Relaxed structures from a DFT study of a free-standing 2.93 nm thick (100) film of PtAl (P213); 24 atomic layers, both faces Al/Pt-terminated and cut 0.92 Å above the next Al/Pt layer

They can include metastable forms, forms that only their symmetry keeps from distorting, and reference structures, such as a clean host or a free molecule. Many lattices were held, and may come from another functional.

A film (24 Al and 24 Pt atoms), relaxed in PBEsol:
48
Lattice="4.8774 0 0 0 4.8774 0 0 0 42.8" pbc="T T F"
Pt 0.76 0.742 7.743
Al 1.648 3.123 7.693
Al 3.194 0.787 8.383
Pt 4.086 3.223 8.494
Al 0.737 1.71 10.043
Pt 1.708 4.125 10.066
Pt 3.183 1.674 10.909
Al 4.128 4.124 10.911
Pt 0.761 0.762 12.441
Al 1.697 3.196 12.46
Al 3.209 0.759 13.347
Pt 4.136 3.193 13.345
Al 0.762 1.684 14.877
Pt 1.692 4.13 14.863
Pt 3.196 1.687 15.783
Al 4.121 4.118 15.78
Pt 0.754 0.747 17.29
Al 1.681 3.193 17.301
Al 3.201 0.757 18.212
Pt 4.126 3.188 18.217
Al 0.759 1.679 19.73
Pt 1.685 4.126 19.717
Al 4.115 4.118 20.643
Pt 3.189 1.687 20.65
Pt 0.75 0.751 22.15
Al 1.676 3.198 22.157
Al 3.198 0.76 23.07
Pt 4.124 3.19 23.083
Al 0.762 1.682 24.588
Pt 1.688 4.128 24.583
Pt 3.193 1.692 25.51
Al 4.119 4.123 25.499
Pt 0.758 0.751 27.017
Al 1.683 3.198 27.02
Al 3.201 0.754 27.923
Pt 4.13 3.186 27.937
Al 0.77 1.679 29.453
Pt 1.697 4.123 29.455
Al 4.136 4.12 30.34
Pt 3.2 1.677 30.359
Pt 0.744 0.764 31.891
Al 1.69 3.192 31.889
Pt 4.146 3.191 32.734
Al 3.176 0.729 32.757
Pt 1.648 4.093 34.306
Al 0.756 1.652 34.417
Pt 3.198 1.696 35.057
Al 4.087 4.193 35.107

A film (24 Al and 24 Pt atoms), relaxed in r2SCAN:
48
Lattice="4.8774 0 0 0 4.8774 0 0 0 42.8" pbc="T T F"
Pt 0.781 0.762 7.685
Al 1.663 3.135 7.662
Al 3.208 0.79 8.359
Pt 4.094 3.232 8.45
Al 0.737 1.702 10.002
Pt 1.697 4.118 10.038
Pt 3.187 1.665 10.874
Al 4.124 4.117 10.884
Pt 0.76 0.766 12.419
Al 1.69 3.194 12.433
Al 3.202 0.757 13.326
Pt 4.124 3.195 13.317
Pt 1.682 4.123 14.848
Al 0.755 1.682 14.86
Pt 3.195 1.681 15.763
Al 4.117 4.116 15.767
Pt 0.757 0.753 17.283
Al 1.68 3.195 17.291
Al 3.2 0.759 18.205
Pt 4.121 3.194 18.203
Al 0.76 1.68 19.725
Pt 1.681 4.122 19.718
Pt 3.196 1.682 20.643
Al 4.118 4.117 20.641
Pt 0.757 0.757 22.157
Al 1.679 3.199 22.159
Al 3.198 0.759 23.075
Pt 4.12 3.194 23.082
Al 0.761 1.68 24.595
Pt 1.682 4.122 24.597
Pt 3.196 1.685 25.517
Al 4.119 4.121 25.509
Pt 0.756 0.758 27.037
Al 1.679 3.2 27.033
Al 3.194 0.757 27.94
Pt 4.12 3.193 27.952
Al 0.763 1.682 29.474
Pt 1.685 4.121 29.483
Pt 3.198 1.672 30.381
Al 4.129 4.122 30.367
Pt 0.748 0.774 31.926
Al 1.686 3.199 31.916
Al 3.176 0.736 32.798
Pt 4.136 3.199 32.762
Pt 1.655 4.084 34.35
Al 0.769 1.649 34.441
Pt 3.22 1.676 35.115
Al 4.101 4.181 35.138
